Relaxed structures: amorphous SiO2/HfO2 with an oxide layer of 75% V and 25% Ra

Each slab has the added oxide between SiO2 below and HfO2 above. Learned potentials melted, quenched and relaxed it. DFT then relaxed only its middle, for up to 12 steps.

A slab (Hf24O113Ra2Si24V6), relaxed in r2SCAN:
169
Lattice="10.5 0 0 0 10.5 0 0 0 30" pbc="T T F"
O 7.79 6.24 5.312
O 10.41 6.859 5.302
O 4.939 6.402 5.364
O 6.233 4.165 5.537
O 9.533 4.225 5.642
O 2.525 7.428 5.687
O 0.733 9.463 5.673
O 2.498 0.951 5.852
O 7.831 2.153 5.934
Si 6.339 5.727 5.867
Si 9.263 5.832 5.894
O 10.414 1.648 5.958
Si 0.988 7.881 6.022
O 5.089 1.95 6.096
Si 1.001 0.464 6.3
Si 6.422 2.822 6.404
Si 9.294 2.764 6.368
Si 3.802 6.824 6.479
Si 3.625 1.691 6.763
O 2.949 3.075 7.25
O 4.55 7.909 7.444
O 3.467 5.588 7.512
O 6.349 5.993 7.474
O 9.305 6.053 7.519
O 0.857 7.606 7.625
O 0.977 0.293 7.906
O 1.061 4.887 7.861
O 7.126 8.416 7.949
O 3.947 0.714 7.997
O 9.174 3.035 7.991
O 6.599 3.22 7.991
Si 2.572 4.368 8.124
Si 5.906 7.375 8.179
Si 0.24 6.236 8.255
O 9.079 9.995 8.637
O 6.504 0.295 8.742
Si 7.905 3.385 8.969
Si 7.565 9.588 8.968
Si 0.069 0.038 9.215
Si 4.927 0.391 9.21
O 3.096 4.266 9.624
O 8.142 4.823 9.729
O 5.606 7.056 9.722
O 10.449 6.261 9.827
O 4.587 9.484 9.976
O 0.234 1.389 10.147
O 7.841 2.264 10.146
O 0.617 9.3 10.106
O 4.576 1.561 10.236
O 7.055 9.018 10.532
Si 9.144 5.733 10.671
Si 5.48 8.338 10.684
Si 3.191 4.085 11.218
O 8.497 7.076 11.308
O 2.11 2.887 11.426
Si 7.795 1.609 11.638
Si 1.003 1.718 11.578
O 8.603 0.184 11.654
Si 1.056 9.227 11.675
Si 4.819 1.856 11.805
O 9.764 4.747 11.799
O 3.053 5.594 11.832
O 4.561 3.473 11.863
O 2.222 8.136 11.868
O 4.795 7.77 12.027
V 8.545 8.81 12.02
O 1.482 0.243 12.089
O 6.29 1.298 12.109
Si 3.327 7.086 12.42
O 10.248 8.763 12.539
O 0.11 2.371 12.746
O 8.178 2.794 12.684
O 3.873 1.028 12.791
Si 9.563 3.594 12.912
O 7.662 8.672 13.306
O 3.279 6.978 14.033
O 9.645 4.304 14.365
V 3.574 0.506 14.485
O 2.452 9.542 14.758
O 5.011 0.14 15.159
O 6.966 4.382 15.162
O 3.071 1.815 15.297
V 2.716 7.974 15.418
V 8.478 4.091 15.713
O 8.576 2.438 16.117
O 9.084 7.954 16.124
O 1.299 7.34 16.242
Ra 6.413 6.954 16.433
O 3.933 8.086 16.459
Ra 5.387 2.466 16.681
V 10.394 8.163 17.033
O 0.381 9.795 17.131
O 8.574 5.008 17.166
O 4.811 5.012 17.323
Hf 9.69 1.315 17.444
O 8.237 10.458 17.494
O 1.102 1.549 17.776
O 10.01 7.851 18.722
O 9.231 2.737 18.877
Hf 1.512 0.056 18.996
O 3.35 1.07 19.014
O 0.076 5.051 19.021
O 6.66 6.064 19.036
O 6.281 0.893 19.116
O 6.458 3.582 19.118
O 3.015 9.041 19.136
Hf 4.714 5.003 19.217
O 2.777 6.18 19.17
O 6.34 8.787 19.197
O 2.895 3.786 19.254
Hf 8.243 4.678 19.264
O 9.932 0.288 19.414
Hf 7.91 10.15 19.385
Hf 4.707 10.182 19.664
V 1.522 4.984 19.805
Hf 6.612 7.35 20.614
Hf 2.952 7.632 20.63
O 1.329 1.207 20.703
Hf 9.848 2.001 20.694
Hf 3.05 2.333 20.661
Hf 6.421 2.293 20.693
O 8.483 6.22 20.662
O 4.763 6.492 20.693
Hf 10.054 7.522 20.716
O 8.077 1.028 20.952
O 1.231 6.301 21.031
O 8.318 8.773 21.01
O 1.176 8.858 21.042
O 4.723 1.108 21.113
O 8.272 3.589 21.09
O 1.206 3.698 21.091
O 4.756 3.666 21.09
O 4.643 8.91 21.196
O 2.982 2.49 22.78
O 6.479 2.489 22.78
O 9.98 2.49 22.781
O 2.978 7.74 22.781
O 6.481 7.74 22.783
O 9.98 7.74 22.783
O 2.984 5.015 22.973
O 6.48 5.015 22.977
O 9.981 5.013 22.98
O 2.982 10.265 22.976
O 6.483 10.264 22.976
O 9.98 10.264 22.98
Hf 1.232 3.901 23.264
Hf 4.731 3.901 23.265
Hf 8.23 3.901 23.265
Hf 1.231 9.15 23.268
Hf 4.731 9.152 23.265
Hf 8.231 9.151 23.27
Hf 2.982 1.237 24.363
Hf 6.482 1.236 24.363
Hf 9.981 1.236 24.365
Hf 2.983 6.485 24.363
Hf 6.481 6.486 24.366
Hf 9.982 6.486 24.366
O 1.232 2.527 24.734
O 4.731 2.529 24.736
O 8.227 2.528 24.735
O 1.231 7.776 24.738
O 4.727 7.779 24.735
O 8.23 7.778 24.741
O 1.232 0.088 24.79
O 4.732 0.089 24.79
O 8.23 0.088 24.794
O 1.234 5.336 24.789
O 4.732 5.338 24.792
O 8.229 5.339 24.79

A slab (Hf24O113Ra2Si24V6), relaxed in r2SCAN:
169
Lattice="10.5 0 0 0 10.5 0 0 0 30" pbc="T T F"
O 7.074 5.351 5.301
O 8.519 3.264 5.372
O 4.987 6.878 5.46
O 9.658 9.838 5.492
O 0.181 1.954 5.64
O 5.812 2.971 5.739
O 0.359 4.674 5.652
O 2.232 6.563 5.73
O 10.15 7.222 5.663
O 7.643 7.976 5.741
O 3.707 4.437 5.775
Si 7.146 3.866 5.969
Si 6.57 6.749 5.951
Si 9.993 3.36 6.063
Si 3.713 6.039 6.123
Si 0.732 6.16 6.232
Si 9.18 8.419 6.168
Si 0.029 0.477 6.292
O 3.584 1.677 6.384
Si 4.358 3.107 6.473
O 1.559 10.446 6.5
Si 2.772 0.63 7.342
O 6.54 6.491 7.539
O 7.267 3.893 7.594
O 9.779 0.637 7.736
O 9.819 3.483 7.674
O 3.912 6.239 7.727
O 9.44 8.628 7.787
O 0.684 6.24 7.862
O 3.672 9.899 7.944
O 4.418 3.445 8.043
Si 8.556 4.02 8.549
O 2.139 1.494 8.57
Si 5.299 6.483 8.551
Si 9.726 9.904 8.812
O 8.817 5.601 8.872
O 5.339 8.024 9.054
Si 10.314 6.141 9.261
Si 4.239 9.186 9.293
Si 4.305 3.963 9.537
O 5.157 5.354 9.704
O 8.398 10.086 9.732
O 2.673 3.851 9.779
O 0.527 9.836 9.784
Si 1.946 2.367 9.921
O 8.441 3.21 9.936
O 10.17 7.527 10.069
O 0.368 2.338 10.2
O 3.108 8.39 10.16
O 4.932 10.364 10.172
O 0.429 5.248 10.505
O 4.972 2.933 10.589
Si 0.262 8.718 10.95
Si 9.502 2.615 11.015
O 2.679 1.77 11.252
Si 8.339 10.311 11.337
O 8.845 1.304 11.678
Si 4.069 2.414 11.84
Si 3.115 8.079 11.785
Si 5.265 10.273 11.765
O 9.546 9.309 11.903
O 6.87 10.027 11.925
O 1.469 8.404 11.973
Si 0.148 5.037 12.117
O 3.427 6.515 12.145
O 9.873 3.612 12.227
O 4.367 9.021 12.311
O 4.829 1.153 12.51
O 3.777 3.759 12.718
O 9.656 6.139 12.763
O 1.506 5.028 13.021
Si 3.131 5.213 13.121
O 7.261 4.839 13.613
O 7.838 7.739 13.556
V 8.323 6.309 14.03
O 6.569 2.345 14.104
O 2.628 8.489 14.105
Ra 10.464 8.902 14.513
O 10.091 1.046 14.64
O 3.717 5.526 14.629
V 7.07 3.623 14.858
O 7.299 0.071 15.448
O 8.789 3.32 15.361
O 9.498 6.483 15.375
O 7.039 6.262 15.64
V 3.209 8.893 15.556
O 3.217 0.138 15.686
V 9.946 2.092 15.856
O 4.603 7.947 15.871
Hf 5.081 5.993 15.98
O 1.113 2.587 16.161
O 5.877 3.966 16.164
O 1.913 8.351 16.591
O 8.803 8.813 16.734
V 7.981 10.326 16.851
Hf 2.525 1.402 17.105
Hf 8.386 6.829 17.104
O 9.181 1.125 17.158
Ra 1.591 5.062 17.255
O 1.068 0.218 17.752
O 3.897 2.686 17.841
O 9.818 3.837 17.784
O 4.379 5.492 17.799
O 6.787 7.693 18.131
O 10.079 6.544 18.183
O 6.784 10.491 18.155
O 7.439 5.227 18.27
O 3.681 0.001 18.39
Hf 5.487 3.781 18.449
O 3.742 7.91 18.438
O 7.269 2.75 18.485
Hf 2.038 9.052 18.62
Hf 5.364 8.982 18.818
V 8.736 3.775 18.997
O 1.825 2.067 19.226
O 0.089 9.094 19.272
Hf 0.165 0.667 19.696
Hf 7.163 1.162 19.89
Hf 3.578 1.377 19.926
O 9.218 2.367 19.898
Hf 3.624 6.353 19.894
Hf 7.045 6.503 19.922
O 5.34 2.38 19.984
Hf 10.361 7.216 20.032
O 1.921 7.561 20.028
O 2.237 4.989 20.172
O 5.41 5.017 20.201
O 8.768 0.001 20.318
O 8.881 5.012 20.298
O 5.401 7.644 20.312
O 8.528 7.704 20.336
O 5.482 10.357 20.34
O 2.011 10.341 20.373
O 0.152 0.961 21.976
O 3.65 0.961 21.973
O 7.155 0.958 21.973
O 0.155 6.209 21.97
O 3.649 6.212 21.975
O 7.154 6.209 21.97
O 0.154 3.681 22.172
O 3.653 3.683 22.17
O 7.153 3.681 22.163
O 0.152 8.932 22.167
O 3.652 8.934 22.172
O 7.154 8.93 22.166
Hf 1.904 4.798 22.459
Hf 5.403 4.797 22.454
Hf 8.904 4.796 22.453
Hf 1.901 10.048 22.459
Hf 5.404 10.046 22.455
Hf 8.903 10.048 22.457
Hf 0.152 2.21 23.562
Hf 3.653 2.21 23.559
Hf 7.153 2.211 23.556
Hf 0.152 7.459 23.556
Hf 3.652 7.46 23.56
Hf 7.154 7.459 23.556
O 1.903 0.915 23.934
O 5.402 0.914 23.928
O 8.903 0.915 23.932
O 1.901 6.165 23.933
O 5.405 6.163 23.929
O 8.904 6.165 23.926
O 1.903 3.358 23.986
O 5.404 3.356 23.981
O 8.899 3.358 23.983
O 1.9 8.608 23.984
O 5.404 8.605 23.983
O 8.902 8.607 23.983

A slab (Hf24O113Ra2Si24V6), relaxed in r2SCAN:
169
Lattice="10.5 0 0 0 10.5 0 0 0 30" pbc="T T F"
O 1.726 0.815 5.278
O 8.563 4.352 5.332
O 8.873 7.211 5.411
O 9.904 9.843 5.399
O 4.494 1.259 5.477
O 7.326 1.817 5.602
O 9.898 2.016 5.636
O 2.766 3.223 5.659
Si 0.227 0.651 5.94
O 5.592 3.574 5.883
O 6.58 5.995 5.94
Si 2.967 1.622 5.97
Si 8.563 2.838 6.017
Si 8.208 5.837 5.988
Si 5.797 2.002 6.145
O 1.761 5.754 6.164
Si 9.53 8.482 6.227
Si 2.728 4.519 6.613
Si 5.654 4.928 6.749
O 0.451 7.987 6.781
O 4.114 5.325 6.874
Si 1.43 6.865 7.315
O 8.553 8.902 7.44
O 0.432 0.506 7.556
O 2.876 1.287 7.564
O 8.455 3.114 7.631
O 8.64 5.703 7.558
O 5.712 1.647 7.716
O 2.737 7.598 7.945
O 2.188 3.916 8.028
O 6.353 4.644 8.195
Si 7.969 4.474 8.405
Si 1.719 0.686 8.539
O 0.811 6.047 8.567
O 4.341 9.95 8.553
Si 5.475 0.571 8.909
Si 3.281 8.771 8.928
Si 8.082 9.222 8.938
O 6.681 10.021 8.858
Si 1.596 4.816 9.236
O 1.982 9.707 9.172
O 7.58 7.84 9.728
O 9.394 9.624 9.797
O 1.302 1.514 9.875
O 8.486 4.522 9.883
O 2.872 5.326 10.067
O 0.583 4.069 10.225
O 3.92 7.974 10.166
O 5.363 1.429 10.32
Si 7.412 7.596 11.321
Si 1.012 1.152 11.442
O 6.866 3.416 11.436
O 4.138 3.526 11.429
Si 8.051 4.536 11.432
Si 9.815 9.337 11.351
Si 5.458 2.571 11.523
Si 3.279 4.893 11.57
Si 4.382 7.625 11.664
O 10.125 0.36 11.825
Si 0.526 3.987 11.841
O 7.578 6.049 11.757
O 0.718 8.563 11.759
O 5.937 8.03 11.86
O 2.231 0.218 11.969
O 8.608 8.481 12.032
O 4.239 6.074 12.097
O 0.877 2.488 12.304
O 9.467 4.302 12.258
O 1.834 4.829 12.377
O 3.346 8.426 12.608
Si 1.963 9.242 12.596
O 6.827 10.469 12.738
O 5.397 2.035 13.067
O 6.538 4.588 13.903
V 6.157 0.312 14.126
O 1.594 9.429 14.176
V 5.67 3.335 14.515
O 4.425 10.304 14.585
O 4.167 3.822 14.758
O 6.809 1.763 15.06
O 6.904 9.63 15.204
V 2.873 10.019 15.357
O 2.216 0.864 15.92
Ra 7.192 6.206 15.925
O 0.168 6.915 16.201
O 6.269 3.682 16.41
Ra 10.221 9.766 16.375
O 2.73 8.906 16.66
V 6.683 2.093 16.997
O 5.441 1.004 17.118
Hf 6.374 9.555 17.163
O 8.088 1.035 17.273
O 9.255 4.91 17.328
O 5.106 8.143 17.396
O 8.006 8.383 17.358
V 0.224 5.937 17.502
O 1.561 4.856 17.728
Hf 3.37 8.126 18.535
O 1.44 7.202 18.695
O 6.903 2.746 18.814
O 4.013 6.145 18.844
O 4.147 2.576 19.019
O 7.047 6.299 19.038
O 9.615 6.523 19.007
O 9.528 9.873 19.041
O 4.158 10.162 19.023
O 1.795 10.363 18.976
O 1.794 2.547 19.149
O 9.414 2.844 19.144
Hf 3.032 4.349 19.148
O 6.926 9.909 19.146
Hf 8.463 4.681 19.306
Hf 8.407 1.101 19.422
Hf 8.298 8.14 19.393
V 3.027 1.088 19.596
Hf 5.573 6.293 20.417
O 4.535 8.073 20.369
Hf 5.664 2.813 20.515
Hf 0.394 2.91 20.546
Hf 0.599 6.611 20.523
Hf 0.532 9.852 20.528
O 4.564 4.513 20.644
Hf 5.519 9.826 20.605
O 9.894 4.75 20.703
O 9.904 1.102 20.846
O 1.886 4.712 20.792
O 9.795 8.164 20.847
O 4.436 1.109 20.92
O 7.098 4.486 20.919
O 7.069 1.18 20.983
O 7.001 8.123 20.991
O 1.853 8.214 21.021
O 1.949 1.057 21.061
O 0.699 2.882 22.645
O 0.697 6.384 22.646
O 0.697 9.882 22.646
O 5.949 2.882 22.651
O 5.947 6.385 22.651
O 5.946 9.883 22.651
O 3.228 2.883 22.844
O 8.476 2.884 22.848
O 3.226 6.383 22.845
O 8.474 6.386 22.849
O 3.225 9.883 22.845
O 8.474 9.884 22.848
Hf 2.114 1.133 23.129
Hf 7.363 1.134 23.136
Hf 2.115 4.631 23.129
Hf 7.365 4.634 23.135
Hf 2.113 8.133 23.129
Hf 7.361 8.134 23.138
Hf 4.7 2.882 24.235
Hf 9.952 2.883 24.233
Hf 4.698 6.382 24.235
Hf 9.95 6.384 24.232
Hf 4.697 9.883 24.236
Hf 9.95 9.883 24.232
O 0.745 1.134 24.6
O 5.994 1.133 24.608
O 0.746 4.631 24.6
O 5.995 4.632 24.605
O 0.745 8.134 24.603
O 5.993 8.133 24.61
O 3.553 1.134 24.658
O 8.805 1.134 24.661
O 3.554 4.633 24.659
O 8.806 4.636 24.66
O 3.552 8.133 24.657
O 8.805 8.135 24.661

A slab (Hf24O113Ra2Si24V6), relaxed in r2SCAN:
169
Lattice="10.5 0 0 0 10.5 0 0 0 30" pbc="T T F"
O 9.453 1.031 5.379
O 2.692 1.472 5.391
O 0.976 9.902 5.371
O 3.265 4.152 5.614
O 4.354 6.725 5.637
O 9.105 8.671 5.577
O 3.424 9.337 5.564
O 8.498 3.562 5.76
Si 9.963 10.041 5.89
O 0.69 3.065 6.009
O 5.934 4.643 6.049
Si 2.359 10.477 5.986
Si 2.338 2.895 6.141
O 8.193 6.123 6.104
Si 9.647 2.476 6.174
Si 4.397 5.188 6.252
Si 4.208 8.184 6.384
Si 7.524 4.675 6.489
Si 8.807 7.499 6.711
O 5.645 8.907 6.662
O 9.979 10.101 7.512
O 2.252 0.192 7.618
O 10.143 7.243 7.574
O 9.347 2.107 7.737
O 2.799 2.696 7.698
O 3.351 7.867 7.737
O 3.961 5.355 7.82
O 7.769 8.031 7.817
Si 6.704 9.219 7.847
O 7.481 0.161 7.864
O 7.533 4.379 8.075
Si 9.003 0.622 8.294
Si 2.952 1.328 8.562
Si 3.072 6.487 8.572
O 1.5 6.109 8.706
O 4.458 0.77 8.826
Si 0.055 6.7 9.013
O 5.925 9.107 9.235
Si 6.938 4.121 9.58
O 9.747 5.489 9.69
O 8.997 0.552 9.901
O 2.118 1.22 9.944
O 5.325 4.019 9.913
O 7.613 2.726 9.954
O 0.034 7.95 10.003
Si 5.276 10.386 9.957
O 3.484 7.119 10.087
O 7.403 5.257 10.63
O 6.426 0.636 10.809
Si 7.875 1.37 10.763
O 2.929 3.358 10.9
O 4.273 9.689 10.99
Si 8.947 5.412 11.11
Si 3.335 8.407 11.107
Si 4.424 3.862 11.255
O 1.864 9.008 11.292
Si 2.136 1.996 11.363
Si 0.509 8.114 11.536
O 0.647 2.218 11.888
O 9.195 6.769 11.918
O 9.429 4.145 11.953
O 4.037 5.247 12.037
O 1.328 6.698 12.15
O 8.527 1.679 12.197
O 5.116 2.889 12.351
O 3.049 1.346 12.547
O 10.056 8.942 12.511
Si 9.761 2.697 12.592
O 3.664 7.795 12.653
V 2.88 6.263 12.816
Si 4.332 1.896 13.402
V 8.729 7.888 13.359
O 7.286 6.874 13.653
O 5.318 0.659 13.812
O 7.861 9.498 13.89
O 9.865 2.779 14.173
O 2.755 5.909 14.443
O 9.631 7.414 14.586
V 6.794 0.134 14.688
O 3.866 2.693 14.74
O 5.532 5.241 14.685
Si 6.936 5.97 14.997
O 7.701 1.438 15.263
O 8.058 4.83 15.292
O 2.003 0.37 15.644
Hf 8.816 3.135 15.822
Hf 3.985 4.751 15.816
Ra 3.123 8.616 15.848
O 6.355 9.835 16.068
O 6.873 6.973 16.276
Hf 2.983 1.716 16.468
Ra 9.208 9.148 16.603
O 2.502 3.729 16.79
O 10.373 3.306 16.909
O 5.374 3.638 17.019
O 4.282 6.245 17.013
O 0.531 6.964 16.956
O 4.568 0.827 17.123
O 7.833 3.081 17.931
Hf 5.836 7.084 18.036
O 0.613 10.488 17.992
O 7.956 0.542 18.145
O 4.655 8.779 18.113
Hf 5.923 10.454 18.313
V 6.241 3.574 18.423
Hf 1.068 3.714 18.398
O 2.098 8.305 18.415
V 0.899 7.015 18.526
O 7.16 8.614 18.519
O 2.351 1.882 18.588
O 2.066 5.525 18.582
O 6.796 5.344 18.716
O 5.917 1.924 19.199
O 10.17 5.18 19.154
O 9.971 7.897 19.176
V 0.705 0.663 19.437
O 10.326 2.285 19.437
O 4.676 3.893 19.639
Hf 8.323 1.645 19.759
O 4.471 0.039 19.922
O 4.655 6.955 19.855
Hf 3.456 8.695 19.887
Hf 3.819 1.999 20.027
Hf 8.427 5.286 20.022
Hf 3.36 5.409 20.111
Hf 8.448 8.864 20.071
O 9.768 0.02 20.233
O 7.243 0.005 20.543
O 7.615 3.518 20.498
O 2.261 3.574 20.497
O 1.99 10.454 20.456
O 7.647 7.045 20.58
O 2.147 7.084 20.598
O 3.358 1.796 22.16
O 8.609 1.796 22.162
O 3.358 5.29 22.158
O 8.607 5.292 22.163
O 3.356 8.795 22.155
O 8.606 8.794 22.161
O 6.08 1.791 22.35
O 0.83 1.799 22.356
O 0.828 5.294 22.354
O 6.079 5.288 22.355
O 0.829 8.795 22.356
O 6.078 8.79 22.352
Hf 1.944 0.046 22.642
Hf 7.195 0.041 22.642
Hf 1.948 3.547 22.644
Hf 7.198 3.54 22.643
Hf 1.943 7.044 22.64
Hf 7.194 7.04 22.643
Hf 4.612 1.79 23.743
Hf 9.861 1.795 23.747
Hf 4.609 5.288 23.744
Hf 9.86 5.293 23.747
Hf 4.607 8.789 23.741
Hf 9.857 8.793 23.746
O 3.314 0.041 24.115
O 8.564 0.044 24.118
O 3.317 3.544 24.119
O 8.566 3.544 24.119
O 3.313 7.045 24.111
O 8.562 7.047 24.118
O 0.505 0.045 24.167
O 5.756 0.04 24.165
O 0.509 3.546 24.172
O 5.759 3.537 24.169
O 0.505 7.043 24.169
O 5.754 7.038 24.167

A slab (Hf24O113Ra2Si24V6), relaxed in r2SCAN:
169
Lattice="10.5 0 0 0 10.5 0 0 0 30" pbc="T T F"
O 9.097 1.572 5.22
O 8.231 4.339 5.308
O 7.171 6.848 5.31
O 8.261 9.441 5.365
O 0.413 10.182 5.609
Si 9.341 0.075 5.871
Si 8.939 3.014 6.011
O 5.529 4.785 5.98
Si 7.1 5.345 5.99
Si 7.196 8.347 5.997
O 5.653 8.899 6.015
O 3.192 10.084 5.96
O 5.599 0.946 6.194
O 2.897 3.779 6.433
O 10.487 3.394 6.522
Si 4.717 10.113 6.58
Si 1.708 10.411 6.592
O 1.726 1.472 7.031
O 7.702 2.66 7.035
Si 4.393 4.19 7.038
Si 1.526 3.075 7.096
Si 6.295 1.896 7.332
O 9.164 0.213 7.488
O 7.541 5.536 7.549
O 7.702 8.119 7.527
O 5.116 2.912 7.734
O 1.435 9.415 7.849
O 4.487 10.1 8.19
O 4.138 5.215 8.271
O 6.744 0.899 8.524
Si 7.386 6.855 8.493
O 1.603 3.578 8.629
Si 8.28 0.438 8.809
O 5.848 6.997 8.992
Si 1.544 9.014 9.424
O 9.042 1.638 9.591
Si 4.728 5.962 9.569
O 8.365 6.733 9.75
O 1.264 7.44 9.749
O 8.126 9.702 9.827
Si 4.319 10.188 9.795
O 3.016 9.277 10.02
O 7.418 3.697 10.085
Si 1.187 3.718 10.153
O 10.093 3.949 10.197
O 3.936 1.146 10.405
Si 8.832 2.997 10.415
O 3.675 6.812 10.428
O 0.535 9.876 10.369
O 5.234 4.848 10.617
O 5.591 9.646 10.631
O 1.893 5.005 10.74
Si 2.135 6.572 10.837
O 1.708 2.424 10.935
Si 7.128 9.589 11.106
Si 6.562 4.318 11.334
Si 8.235 6.812 11.366
Si 2.894 1.558 11.598
O 7.446 8.165 11.782
O 9.722 6.776 11.947
O 8.692 2.744 12.005
O 7.398 5.562 11.955
Si 0.685 10.206 11.966
O 7.452 0.305 12.149
O 2.169 0.265 12.254
O 10.066 0.74 12.416
O 1.773 6.921 12.387
O 6.204 3.259 12.505
Si 8.617 1.306 12.7
O 3.714 2.282 12.785
O 0.35 8.968 12.92
Si 0.325 7.37 12.969
O 1.278 2.923 13.6
V 5.138 2.592 13.762
O 8.3 1.554 14.274
O 10.3 6.991 14.46
O 5.676 1.151 14.594
O 7.7 8.751 14.641
O 4.861 3.753 14.822
V 1.014 2.619 15.135
V 8.957 7.805 15.403
O 0.352 1.059 15.481
Hf 6.983 10.416 15.539
O 10.038 3.602 15.586
O 2.56 8.056 15.665
V 8.752 2.404 15.835
O 2.327 3.023 16.183
O 7.502 3.318 16.185
O 8.349 6.611 16.34
O 9.647 8.967 16.393
O 2.977 0.196 16.535
O 8.452 0.857 16.697
V 2.818 8.991 16.933
O 6.071 9.681 16.977
Hf 10.493 0.146 17.344
Ra 5.854 5.406 17.47
Ra 0.485 5.521 17.58
Hf 3.087 1.907 17.722
O 1.227 9.08 17.816
O 4.071 8.247 17.878
O 10.335 2.176 17.994
O 4.761 2.906 17.968
O 4.29 0.518 18.965
O 1.683 0.872 18.975
O 2.12 3.431 18.953
Hf 5.62 9.196 18.977
O 9.588 10.114 19.013
O 7.183 3.534 19.102
O 6.664 7.506 19.066
O 6.911 0.346 19.221
O 1.787 7.146 19.291
O 9.531 6.984 19.376
Hf 5.816 2.025 19.47
V 0.426 2.467 19.631
Hf 0.305 8.514 19.693
O 10.203 4.052 19.821
O 4.218 5.485 20.111
O 4.142 8.969 20.485
Hf 3.015 0.298 20.605
O 9.609 1.805 20.61
Hf 3.148 7.101 20.637
Hf 7.986 7.35 20.586
Hf 8.35 0.089 20.67
Hf 8.321 3.684 20.674
Hf 3.077 3.922 20.688
O 4.273 2.21 20.798
O 1.666 2.108 21.119
O 7.427 5.471 21.123
O 9.398 8.888 21.126
O 6.883 9.107 21.1
O 1.666 9.204 21.091
O 7.103 2.032 21.181
O 1.89 5.479 21.255
O 2.942 0.28 22.79
O 8.194 0.287 22.797
O 2.944 3.784 22.791
O 8.194 3.778 22.797
O 2.944 7.282 22.795
O 8.193 7.282 22.796
O 0.415 0.281 22.986
O 5.666 0.283 22.986
O 0.416 3.783 22.988
O 5.666 3.781 22.989
O 0.415 7.282 22.989
O 5.667 7.281 22.99
Hf 1.531 2.032 23.272
Hf 6.784 2.032 23.282
Hf 1.532 5.533 23.278
Hf 6.781 5.531 23.279
Hf 1.531 9.032 23.276
Hf 6.781 9.033 23.277
Hf 4.194 0.28 24.375
Hf 9.447 0.281 24.38
Hf 4.194 3.78 24.378
Hf 9.447 3.781 24.381
Hf 4.196 7.28 24.379
Hf 9.446 7.281 24.38
O 2.901 2.033 24.745
O 0.095 2.031 24.801
O 5.342 2.029 24.804
O 8.152 2.035 24.76
O 0.093 5.532 24.803
O 2.901 5.532 24.753
O 5.342 5.53 24.804
O 8.152 5.533 24.752
O 0.093 9.032 24.804
O 2.901 9.036 24.75
O 5.341 9.031 24.801
O 8.151 9.035 24.75
